Relaxed point defects in GeSe2 (Fdd2)

Each is one defect in a periodic cell, named by the atoms that it adds and removes. Nearby atoms may have rearranged, and its site needn't be the most stable one. Unless it was free, the lattice is the bulk crystal's, which may come from another functional.

Cu in place of one Ge atom (CuGe17Se36, charge +2, atomic moments summing to 0.7 μB), loosely relaxed in r2SCAN+rVV10:
54
Lattice="12.3823 0 0 6.1911 0 -10.7439 6.1911 11.8356 0" pbc="T T T"
Ge 11.169 8.618 -10.431
Cu 8.421 3.018 -10.202
Se 18.575 2.349 -10.107
Se 17.864 8.589 -9.357
Ge 11.068 2.484 -9.281
Se 13.253 3.229 -9.26
Se 11.818 6.655 -9.294
Se 11.626 10.518 -9.115
Ge 9.583 6.016 -8.842
Se 10.59 0.278 -8.637
Ge 20.058 8.98 -8.606
Se 20.669 11.187 -8.09
Se 9.369 3.777 -8.033
Se 14.656 9.017 -7.659
Se 16.078 2.791 -7.462
Ge 16.893 8.465 -7.188
Se 8.51 7.3 -7.143
Ge 18.56 11.72 -7.085
Ge 13.824 3.237 -6.98
Se 17.269 6.255 -6.471
Se 13.257 5.383 -6.167
Se 6.724 3.085 -5.86
Se 11.598 8.726 -5.78
Se 17.89 9.97 -5.626
Se 12.826 1.633 -5.545
Ge 13.87 9.242 -5.433
Ge 4.488 2.634 -5.258
Ge 15.33 5.933 -5.149
Se 14.254 11.493 -4.834
Se 4.038 0.46 -4.472
Se 9.967 2.95 -4.332
Se 8.615 9.049 -3.892
Se 14.905 7.84 -3.797
Ge 7.706 3.404 -3.75
Se 15.853 4.122 -3.699
Ge 6.146 0.054 -3.486
Ge 10.912 8.59 -3.518
Se 7.33 5.672 -3.23
Se 11.359 6.402 -2.734
Se 6.855 1.873 -2.086
Ge 10.662 2.612 -2.113
Se 17.932 8.778 -1.962
Se 11.94 10.092 -1.979
Se 10.526 0.242 -1.819
Ge 9.221 5.924 -1.809
Ge 7.877 9.211 -1.654
Se 12.98 3.103 -1.58
Se 8.286 11.419 -0.885
Se 4.171 3.117 -0.667
Se 9.479 3.944 -0.535
Ge 12.267 0.079 -0.207
Se 14.56 6.254 -0.164
Se 8.761 7.601 -0.155
Se 14.879 8.591 -0.112
